Relaxed structures: amorphous Zn0.6Sn0.4O1.4 on GaN

The learned potential PET-MAD made the insulator by melting and quenching. DFT then relaxed each cell, the stacks only partly.

A cell of the glass alone (70 O, 20 Sn and 30 Zn atoms), relaxed in r2SCAN:
120
Lattice="11.6701 -0.3076 -0.0178 -0.3076 11.3403 0.0386 -0.0178 0.0386 11.6354" pbc="T T T"
O 3.12 5.308 0.157
O 10.059 8.379 0.315
O 1.748 1.874 0.403
Zn 10.409 4.966 0.71
Zn 8.373 9.337 0.712
O 5.531 6.713 0.944
O 9.786 1.305 1.007
O 1.743 8.55 0.987
O 7.222 3.055 1.059
Sn 3.16 3.321 1.156
Sn 6.319 4.813 1.182
Zn 5.825 1.495 1.278
Zn 3.229 7.167 1.338
O 0.126 10.581 1.412
Sn 2.339 0.219 1.531
O 0.226 6.352 1.51
Sn -0.098 8.37 1.629
O 3.979 1.523 1.835
O 6.771 9.342 1.855
O 4.726 4.221 2.208
O 1.715 3.906 2.307
O 9.69 4.215 2.281
Sn 10.913 0.18 2.371
Sn 8.653 2.456 2.379
O 7.268 0.905 2.457
Zn 6.49 7.587 2.474
O 7.258 5.795 2.594
O 9.162 10.079 2.613
O 1.093 1.081 3.05
Zn 1.251 5.634 3.081
O 9.478 7.105 3.094
O 2.665 10.435 3.104
O 2.928 6.684 3.206
Sn 7.2 10.54 3.475
O 10.113 1.614 3.579
O 0.069 8.639 3.576
Zn 4.475 5.476 3.711
Zn 0.969 2.856 3.791
Sn 8.812 5.334 3.821
O 7.861 3.493 3.966
O 5.36 7.357 4.039
Sn 9.813 8.687 4.243
Zn 1.092 10.191 4.257
Zn 3.813 11.082 4.432
O 10.748 10.513 4.636
O 0.987 4.572 4.741
Zn 3.493 7.909 4.746
O 7.813 8.949 4.678
O 5.584 10.562 4.7
O 8.226 0.344 5.085
Sn 10.158 0.778 5.508
Zn 7.525 2.484 5.487
O 4.359 4.963 5.535
O 10.057 5.187 5.467
O 7.708 6.143 5.498
O 2.03 8.953 5.493
O 0.189 2.156 5.638
Sn 6.511 7.733 5.663
Zn 0.578 7.656 5.882
Zn 11.194 3.746 5.998
Zn 2.481 4.744 6.011
O 10.378 7.875 5.992
O 3.376 0.247 6.084
Zn 6.623 0.053 6.282
Zn 1.681 1.245 6.42
O 5.954 2.002 6.42
O 9.244 2.501 6.395
O 4.778 8.258 6.421
Zn 5.227 3.887 6.736
O 1.744 6.42 6.715
Sn 9.261 6.415 6.928
O 2.696 2.91 6.974
Zn 2.35 9.981 7.156
Zn 4.204 1.598 7.298
O 0.678 10.934 7.3
O 7.698 7.916 7.411
O 10.142 0.309 7.505
O 11.191 3.426 8.074
O 6.912 10.966 8.116
Zn 4.212 8.002 8.156
Sn 9.647 2.114 8.326
O 8.656 5.063 8.283
O 10.879 6.638 8.341
Zn 1.448 3.268 8.454
Zn 1.421 6.697 8.529
O 5.173 3.676 8.618
O 2.585 8.816 8.718
O 4.318 0.562 8.926
Sn 11.273 10.943 8.896
Sn 7.744 9.232 8.956
O 9.73 9.256 9.032
O 2.171 4.904 9.212
O 1.293 1.517 9.323
Zn 10.536 4.829 9.327
O 4.719 6.537 9.331
O 5.546 9.186 9.42
O 8.267 2.402 9.663
Sn 5.667 11.184 9.738
Sn 4.029 4.736 9.926
Zn 7.911 5.742 9.915
O 10.474 0.968 9.966
Zn 6.446 2.977 9.959
Sn 10.678 7.779 10.086
O 0.306 9.812 10.136
Zn 3.002 1.284 10.289
O 7.488 7.653 10.338
O 0.935 7.293 10.363
Sn 2.148 9.135 10.707
O 7.643 10.425 10.701
O 6.335 4.857 10.787
O 9.727 6.01 10.759
Sn 5.536 7.632 10.799
Zn 8.696 0.932 11.014
O 6.311 1.236 11.024
Zn 0.164 2.36 10.997
O 4.006 2.985 10.964
O 11.457 3.956 10.976
Zn 1.221 5.564 11.336
O 3.843 8.335 11.445
O 2.765 10.949 11.401

A cell of the glass alone (70 O, 20 Sn and 30 Zn atoms), relaxed in r2SCAN:
120
Lattice="11.4389 0.0379 0.0274 0.0379 11.711 -0.1192 0.0274 -0.1192 11.5945" pbc="T T T"
Zn 8.552 8.734 -0.048
O 5.64 6.071 0.111
Sn 2.939 9.158 0.45
O 6.789 9.098 0.557
O 10.921 3.033 0.841
O 7.465 3.08 0.873
Zn 3.697 5.601 0.892
Sn 10.921 7.238 1.042
Sn 1.032 0.545 1.145
O 2.429 4.204 1.061
Zn 6.512 4.709 1.15
Zn 5.481 7.826 1.167
Zn 3.674 2.654 1.388
O 6.331 0.665 1.478
O 9.753 8.926 1.491
O 4.406 10.02 1.502
O 3.264 7.425 1.606
O 1.712 10.439 1.593
Zn 6.267 10.503 1.82
O 4.827 4.147 2.057
O 2.825 1.144 2.278
Sn 7.919 1.627 2.304
O 10.524 5.765 2.525
O 0.538 7.876 2.591
O 9.011 0.013 2.684
Zn 11.168 3.036 2.776
Zn 3.623 11.165 2.79
O 0.282 1.032 2.966
Zn 8.957 4.835 3.086
O 7.104 5.188 3.133
O 5.436 7.551 3.061
Zn 0.777 9.722 3.139
O 9.255 2.929 3.227
Sn 8.985 9.649 3.154
O 7.099 10.089 3.537
O 6.667 2.216 3.842
Sn 3.589 7.553 3.762
Sn 5.491 4.005 3.92
O 2.544 9.407 3.945
Zn 2.044 1.74 4.01
Sn 0.172 6.599 4.032
O 1.05 3.443 4.107
O 2.136 6.192 4.085
Zn 6.916 6.981 4.055
O 8.73 7.811 4.098
Zn 10.326 0.396 4.157
O 10.635 10.127 4.201
O 4.653 11.209 4.511
O 3.884 2.89 4.585
O 4.552 5.553 4.924
Zn 2.717 4.519 5.047
Zn 6.482 10.83 5.205
O 10.564 5.538 5.371
O 8.974 0.927 5.451
O 4.262 8.411 5.51
O 2.458 0.55 5.606
Zn 4.356 1.303 5.597
Sn 7.488 2.241 5.706
Zn 11.45 3.782 5.713
O 0.415 7.874 5.737
Sn 3.257 10.234 5.689
O 6.505 3.977 5.753
Zn 8.45 7.99 5.979
O 6.698 6.905 6.148
O 6.152 0.893 6.422
O 7.202 9.529 6.55
O 11.237 11.575 6.453
O 1.428 4.951 6.608
Sn 5.477 5.332 6.85
O 11.37 2.454 7.028
Sn 11.382 9.667 6.97
Sn 11.387 6.47 7.11
Sn 5.543 8.442 7.109
O 1.919 9.823 7.14
Zn 1.378 1.002 7.227
Sn 9.791 1.122 7.345
O 8.54 2.793 7.304
O 9.801 8.355 7.316
O 3.963 4.1 7.387
O 4.545 10.209 7.38
O 4.414 6.843 7.849
O 8.541 11.55 8.146
O 10.28 5.372 8.241
Zn 6.537 0.467 8.341
Sn 2.517 5.016 8.337
Zn 8.31 9.487 8.284
O 2.775 0.764 8.477
O 1.389 6.773 8.487
Zn 10.822 3.438 8.736
O 6.381 5.219 8.711
Zn 3.161 10.586 8.715
Zn 7.644 3.701 8.919
O 11.056 10.197 8.905
O 6.435 8.212 8.977
O 10.483 1.411 9.242
O 6.679 2.132 9.383
O 1.284 3.754 9.396
Sn 5.232 6.601 9.786
O 5.842 11.386 9.893
O 9.268 3.889 10.004
Sn 9.714 11.51 10.043
Zn 3.265 1.443 10.102
O 3.343 5.679 10.13
Zn 9.884 5.715 10.065
O 8.583 9.855 10.139
Zn 1.639 6.739 10.389
Zn 6.031 9.587 10.428
Zn 0.682 9.842 10.394
O 2.566 10.303 10.506
O 4.446 8.237 10.791
Sn 6.391 1.279 11.152
O 4.548 2.058 11.316
O 0.303 5.588 11.32
O 8.491 0.903 11.389
O 1.722 1.695 11.354
Sn 1.042 3.648 11.404
O 9.381 6.88 11.399
Zn 9.271 2.707 11.458
O 1.036 8.191 11.467
O 11.157 11.266 11.477

A cell of the glass alone (70 O, 20 Sn and 30 Zn atoms), relaxed in r2SCAN:
120
Lattice="11.4763 -0.0395 0.1563 -0.0395 11.5646 0.0063 0.1563 0.0063 11.4512" pbc="T T T"
O 5.332 0.424 0.091
O 10.711 3.037 0.381
O 6.319 6.9 0.489
Zn 5.701 9.022 0.491
O 0.088 6.945 0.943
O 11.22 0.39 1.007
Sn 9.457 1.398 0.991
Zn 1.882 6.333 1.289
O 8.842 7.302 1.257
Sn 8.921 9.435 1.38
O 2.746 0.23 1.523
Zn 5.868 1.684 1.539
O 7.684 2.339 1.518
Zn 2.639 2.961 1.703
O 3.974 6.088 1.737
O 1.492 4.559 1.828
O 4.525 3.084 1.871
O 4.232 9.248 1.886
O 8.742 11.31 2.13
Sn 11.333 3.533 2.298
O 7.108 8.922 2.343
Zn 0.898 0.431 2.444
O 6.9 4.876 2.358
Sn 7.158 6.864 2.383
O 9.779 4.803 2.521
Sn 10.328 6.845 2.619
O 9.9 2.188 2.915
O 10.34 8.899 2.873
O 5.71 0.242 2.956
O 1.234 2.294 2.988
Sn 3.796 11.013 2.987
Sn 4.914 4.653 3.076
Sn 8.082 3.396 3.202
O 1.996 7.374 3.158
Sn 3.946 7.881 3.363
O 5.57 6.719 3.679
Zn 6.468 10.176 3.7
O 2.02 10.493 3.793
O 8.574 6.958 3.976
Zn 0.265 9.598 3.977
Sn 9.223 0.206 4.106
O 11.123 11.473 4.18
O 3.585 1.174 4.275
O 6.035 3.349 4.26
O 7.866 1.616 4.378
O 11.16 6.105 4.375
O 4.644 9.658 4.411
O 3.43 4.577 4.473
Zn 5.555 1.443 4.618
Zn 2.398 2.865 4.628
O 8.047 10.266 4.818
O 8.489 4.207 4.994
Sn 1.438 6.84 5.057
Zn 8.036 8.469 5.327
O 3.43 7.453 5.375
Zn 2.451 11.519 5.432
Sn 9.482 5.791 5.533
O 0.508 8.495 5.555
Zn 11.518 1.111 5.896
O 0.928 2.769 5.891
Zn 6.695 4.032 5.986
Zn 3.807 5.615 6.171
O 9.646 0.61 6.25
Zn 4.281 9.04 6.316
O 6.313 0.732 6.405
Zn 8.064 1.737 6.374
O 5.857 5.646 6.591
O 6.248 8.801 6.565
O 1.66 5.681 6.659
O 8.611 7.23 6.671
O 0.923 11.203 6.708
O 3.465 0.769 6.931
O 10.457 5.37 7.168
Zn 0.305 3.947 7.284
Zn 6.721 10.489 7.298
O 5.035 3.252 7.377
O 7.949 3.311 7.434
Zn 0.95 9.022 7.375
Zn 6.768 7.207 7.488
Zn 9.977 10.761 7.458
O 3.021 9.713 7.639
Sn 5.14 1.342 7.957
O 3.743 5.968 8.193
Zn 10.087 6.999 8.222
O 10.538 9.133 8.161
Sn 2.236 0.001 8.291
Sn 5.383 4.865 8.463
O 8.218 10.757 8.603
O 5.524 11.052 8.836
Sn 1.837 6.003 8.919
O 10.497 3.025 9.013
O 1.634 3.941 8.98
O 1.566 7.985 8.951
O 6.472 6.346 9.185
O 0.598 0.625 9.282
O 3.648 1.534 9.346
O 6.699 1.849 9.323
Sn 8.51 2.824 9.29
Zn 3.229 8.871 9.475
Zn 9.079 9.324 9.641
O 11.375 6.007 9.733
O 9.133 7.433 9.86
Zn 0.574 2.416 10.047
Zn 3.184 3.489 10.077
Sn 7.045 -0.004 10.16
O 2.474 10.665 10.227
O 4.873 4.429 10.381
O 8.507 4.415 10.471
Zn 10.462 4.534 10.462
O 8.799 1.111 10.62
Zn 7.838 6.24 10.598
O 4.6 8.261 10.61
O 2.676 6.056 10.831
Zn 0.289 10.937 10.761
Zn 10.935 7.534 10.903
Sn 3.509 0.61 11.14
Sn 4.642 6.34 11.187
O 10.4 9.504 11.247
O 7.546 9.925 11.287
O 2.334 2.292 11.363

A cell of the glass alone (70 O, 20 Sn and 30 Zn atoms), relaxed in r2SCAN:
120
Lattice="11.8471 0.2706 -0.3 0.2706 11.591 0.0804 -0.3 0.0804 11.4613" pbc="T T T"
O 7.433 0.902 -0.073
Sn 9.453 0.25 0.017
O 6.722 9.257 -0.047
Sn 3.321 0.451 0.093
O 9.281 4.072 0.059
O 11.594 10.885 0.055
Zn 7.351 4.343 0.445
O 1.672 7.071 0.426
O 11.018 8.22 0.535
Sn 4.778 9.335 0.655
O 5.679 3.187 0.865
Zn 0.603 1.196 1.028
O 10.563 1.729 0.986
O 3.74 5.217 1.026
Sn 0.994 9.004 0.958
O 2.56 1.963 1.168
Sn 1.702 5.176 1.159
O 2.912 10.201 1.195
O 11.562 5.217 1.277
O 5.266 11.649 1.4
Zn 6.497 1.541 1.539
O 8.481 7.542 1.596
Sn 10.05 3.488 1.815
Sn 10.396 6.783 1.789
O 9.189 10.969 1.804
Zn 8.561 9.315 2.34
O 8.363 2.515 2.424
Sn 4.813 4.372 2.435
O 6.744 4.845 2.47
O 5.537 9.064 2.513
O 9.411 5.223 2.703
O 0.992 0.627 2.845
O 0.997 9.118 2.897
Zn 2.756 1.75 3.088
Zn 7.789 6.329 3.059
Zn 8.727 0.707 3.183
O 1.938 4.956 3.186
O 6.706 0.681 3.318
O 11.324 3.204 3.345
Zn 2.186 10.513 3.345
Sn 5.583 10.859 3.346
O 4.375 2.772 3.477
O 11.267 7.022 3.52
Zn 11.817 5.09 3.662
Zn 7.447 3.355 3.883
O 3.799 11.486 3.862
O 4.528 5.643 4.074
O 8.718 9.394 4.286
O 10.179 0.364 4.369
Sn 0.04 1.099 4.543
Zn 0.61 8.06 4.482
O 7.547 6.793 4.863
Sn 2.702 5.643 5.018
O 1.893 1.933 5.091
O 2.375 7.596 5.093
O 8.012 2.099 5.34
Zn 10.177 10.246 5.345
O 6.297 10.532 5.29
O 1.453 10.991 5.292
Zn 4.567 3.013 5.388
O 6.274 4.073 5.391
Zn 6.682 0.773 5.479
Zn 3.122 0.361 5.644
O 0.779 5.039 5.738
Sn 5.846 6.047 5.729
Sn 7.451 8.711 5.676
O 5.534 8.044 5.822
O 11.777 9.186 5.905
O 11.351 2.293 6.021
O 3.066 3.925 6.216
O 4.796 1.322 6.293
Zn 9.56 1.403 6.494
Sn 1.116 3.21 6.502
Zn 3.698 8.147 6.523
Zn 7.596 3.613 6.734
O 4.049 6.155 6.721
O 3.596 10.281 6.815
O 9.242 11.092 6.878
O 9.273 8.068 7.004
Sn 1.536 9.984 7.005
Zn 5.481 10.527 7.261
O 7.141 5.608 7.422
Zn 11.257 8.051 7.356
O 7.025 9.335 7.607
O 8.779 2.669 7.784
O 2.184 8.325 7.957
Zn 3.32 4.828 8.051
O 0.804 11.406 8.125
Zn 4.781 1.808 8.207
Zn 8.776 6.449 8.171
Sn 8.853 9.723 8.34
O 1.303 3.657 8.418
O 5.847 0.231 8.534
O 4.836 3.739 8.616
O 9.916 4.977 8.936
O 10.799 9.666 8.89
Zn 6.33 5.014 9.049
O 0.097 6.852 9.235
Zn -0.002 4.867 9.466
Sn 9.069 3.244 9.646
O 2.976 5.892 9.599
O 8.692 7.828 9.626
O 9.981 1.315 9.841
Sn 2.024 7.615 9.858
Sn 0.051 11.061 9.893
O 7.081 3.448 9.957
O 3.6 1.846 10.054
Zn 1.833 2.722 10.096
Zn 10.573 8.003 10.111
O 8.459 10.664 10.089
Sn 6.485 11.116 10.423
Zn 5.103 3.028 10.466
O 1.243 9.387 10.474
O 4.405 10.775 10.555
O 1.098 0.815 10.671
O 6.295 6.016 10.812
O 3.805 7.992 10.947
O 0.949 4.149 11.031
Zn 4.374 6.139 10.958
Zn 7.372 7.681 11.048

A cell of the glass alone (70 O, 20 Sn and 30 Zn atoms), relaxed in r2SCAN:
120
Lattice="11.1079 0.1227 -0.0778 0.1227 11.5059 -0.1067 -0.0778 -0.1067 11.5692" pbc="T T T"
Zn 5.195 6.334 -0.069
O 5.003 4.249 0.088
Zn 0.378 8.145 0.207
Zn 8.806 6.955 0.288
O 8.133 8.845 0.283
O 10.695 6.505 0.419
O 9.51 1.344 0.543
O 4.777 9.657 0.48
Zn 7.107 4.071 0.614
O 7.002 6.233 0.607
Sn 11.195 11.549 0.689
Zn 7.699 0.785 0.897
O 3.763 6.88 1.034
Sn 3.107 8.755 1.122
O 3.436 1.424 1.324
O 2.18 10.67 1.272
O 6.47 2.27 1.448
Sn 4.483 3.04 1.611
Zn 1.068 3.235 1.694
O 2.814 4.139 2.026
O 1.343 8.083 1.966
O 10.192 10.437 2.055
O 7.242 10.971 2.134
O 0.697 1.319 2.202
Sn 8.447 9.332 2.22
O 8.069 4.533 2.272
Zn 5.394 10.3 2.25
O 9.03 7.345 2.373
Zn 10.832 6.239 2.484
Zn 3.42 5.87 2.638
Sn 7.213 6.326 2.719
O 6.574 8.39 2.906
Sn 2.432 0.547 2.963
O 11.053 4.292 2.986
O 3.715 9.049 3.113
Zn 9.304 3.466 3.323
Zn 6.807 2.127 3.446
O 5.302 6.108 3.384
O 5.088 3.175 3.517
O 4.316 0.138 3.588
Zn 10.32 11.397 3.719
O 9.04 1.505 3.789
Sn 1.646 8.537 3.888
O 1.379 10.689 3.986
O 0.169 7.072 4.23
O 8.897 9.6 4.22
O 2.415 2.116 4.284
O 2.989 6.972 4.331
Sn 4.987 7.886 4.346
Zn 7.29 10.505 4.518
Zn 0.89 3.32 4.671
O 7.799 6.406 4.661
O 7.741 3.416 4.824
Zn 9.419 7.605 4.814
O 6.662 0.821 4.957
Sn 3.932 3.427 5.095
O 5.601 9.71 5.141
Sn 4.783 0.192 5.588
O 2.313 4.414 5.612
O 10.441 2.986 5.719
Zn 1.696 6.402 5.747
O 10.52 11.492 5.698
Sn 8.653 1.797 5.788
O 1.476 8.783 5.876
O 5.335 4.725 6.011
Sn 7.391 4.973 6.041
Sn 1.263 10.74 6.124
O 3.154 11.198 6.287
O 4.437 2.031 6.409
O 5.494 7.41 6.387
O 9.515 8.338 6.598
Zn 9.305 10.206 6.662
O 9.125 5.625 6.792
O 0.477 5.65 7.087
O 8.168 0.391 7.164
Zn 5.44 9.08 7.304
O 8.377 3.175 7.363
Sn 10.322 4.036 7.443
O 2.989 6.52 7.44
O 5.501 11.041 7.353
Sn 4.914 5.919 7.709
Zn 2.158 4.674 7.808
Sn 10.259 7.063 7.91
O 1.023 3.136 8.085
O 1.306 11.156 8.132
O 6.801 5.265 8.155
Zn 4.168 2.325 8.325
Zn 3.268 10.831 8.267
O 4.038 4.254 8.454
O 3.751 8.969 8.561
O 9.671 10.252 8.64
O 0.659 7.986 8.812
Zn 9.106 0.637 8.861
Zn 7.151 3.29 8.857
O 5.896 1.961 9.147
O 10.145 5.229 9.14
Sn 6.087 0.016 9.24
O 10.116 2.139 9.227
Sn 2.583 7.402 9.242
O 6.634 9.442 9.185
Zn 0.475 9.912 9.388
Zn 8.206 5.649 9.51
O 8.902 7.501 9.51
Sn 0.988 1.995 9.733
O 4.684 6.841 9.676
O 2.952 2.248 9.929
O 4.365 11.231 9.875
O 2.061 5.531 9.97
Sn 8.54 9.453 10.081
Zn 4.953 9.024 10.206
O 7.718 -0.002 10.436
Zn 3.449 4.18 10.36
O 8.024 3.931 10.523
Zn 0.339 5.137 10.728
O 1.047 0.305 10.816
O 2.085 8.491 10.893
Zn 9.542 2.823 11.03
O 10.55 9.791 11.038
O 0.396 3.245 11.336
Zn 3.027 0.164 11.391

A cell of the glass alone (70 O, 20 Sn and 30 Zn atoms), relaxed in r2SCAN:
120
Lattice="11.5136 0.0387 -0.2418 0.0387 11.4594 -0.0928 -0.2418 -0.0928 11.3791" pbc="T T T"
O 6.929 2.722 -0.131
O 10.063 9.339 0.047
Sn 0.465 9.597 0.198
O 6.26 6.485 0.309
Zn 5.012 2.855 0.428
O 8.797 0.366 0.491
Sn 2.062 0.77 0.48
Zn 4.491 5.675 0.546
Zn 9.458 7.413 0.485
Zn 8.337 3.962 0.575
O 1.429 4.742 0.93
O 9.978 3.02 0.989
Zn 6.975 0.727 1.204
O 0.48 11.354 1.247
O 3.295 10.905 1.367
Sn 1.104 6.679 1.46
O 3.31 6.841 1.538
Sn 3.593 8.961 1.601
O 5.631 8.934 1.676
O 5.313 4.398 1.776
O 1.441 8.8 1.838
O 5.395 1.611 1.901
O 10.709 7.066 1.902
Zn 9.548 11.111 2.092
O 2.328 1.881 2.231
Zn 6.775 5.807 2.182
O 8.172 4.291 2.58
Zn 1.994 3.827 2.657
Zn 4.003 0.68 2.773
O 7.602 11.17 2.786
Sn 9.922 3.055 2.941
Zn 7.094 9.309 2.882
Zn 0.725 1.178 3.187
Zn 5.099 3.229 3.249
O 8.102 7.562 3.169
O 10.315 1.081 3.264
O 1.61 5.968 3.291
O 10.277 9.766 3.379
O 0.319 3.368 3.593
O 3.479 8.538 3.568
O 5.644 6.415 3.717
Sn 3.605 6.47 3.658
Zn 0.976 9.501 3.67
Sn 10.098 7.755 3.829
O 3.534 4.305 4.039
Zn 7.477 3.973 4.41
O 4.04 11.425 4.388
Zn 7.184 0.393 4.603
O 6.292 2.375 4.556
O 10.315 5.884 4.625
O 1.053 11.313 4.578
Zn 0.511 5.06 4.668
O 6.422 9.239 4.741
O 9.188 3.121 4.792
O 0.448 8.134 4.897
Zn 4.577 9.546 4.909
Zn 10.514 11.074 4.93
Sn 6.926 7.344 5.07
O 7.716 5.467 5.607
O 3.098 6.613 5.601
O 8.916 7.899 5.736
Sn 2.596 -0.031 5.912
O 8.886 0.49 5.903
O 1.371 4.205 6.153
Sn 3.257 4.702 6.19
O 3.097 9.559 6.183
O 6.221 0.182 6.333
Zn 1.763 8.075 6.324
O 5.113 4.002 6.414
Sn 5.568 2.049 6.463
Sn 9.559 6.019 6.516
O 3.551 1.629 6.639
Sn 9.331 2.378 6.606
O 5.788 6.998 6.681
O 11.008 10.241 6.76
O 10.117 4.196 7.169
Zn 6.495 5.237 7.183
Zn 7.813 11.031 7.233
O 7.45 2.74 7.251
Zn 9.875 8.776 7.333
O 11.034 1.782 7.43
O 10.944 7.152 7.492
Zn 0.521 3.556 7.74
O 1.751 0.25 7.805
Zn 4.22 7.226 7.874
O 3.446 5.415 8.056
O 8.457 6.015 8.276
O 2.293 7.922 8.265
O 8.465 9.617 8.365
Sn -0.061 -0.026 8.545
O 5.154 2.209 8.636
Sn 3.248 1.307 8.742
O 2.169 2.994 8.744
O 4.059 10.901 8.724
O 7.418 0.539 9.114
Zn 4.427 4.182 9.069
O 6.371 4.572 9.131
Zn 0.848 6.814 9.066
Sn 7.188 2.579 9.316
Zn 9.805 4.725 9.334
O 5.614 7.514 9.307
Zn 2.87 9.449 9.309
Zn 5.744 11.211 9.31
O 0.312 4.885 9.479
O 9.131 2.902 9.589
O 10.205 -0.02 9.812
Sn 7.208 6.325 9.844
O 1.296 10.499 10.146
Sn 8.498 10.355 10.256
Sn 1.566 3.741 10.557
O 3.345 1.438 10.788
O 3.554 4.172 10.818
O 7.761 8.104 10.783
O 0.597 2.009 10.908
O 6.45 10.362 10.875
Zn 10.041 1.651 10.955
O 8.719 5.509 10.975
O 0.547 7.505 10.995
O 3.69 8.698 10.973
Sn 5.721 8.459 11.11
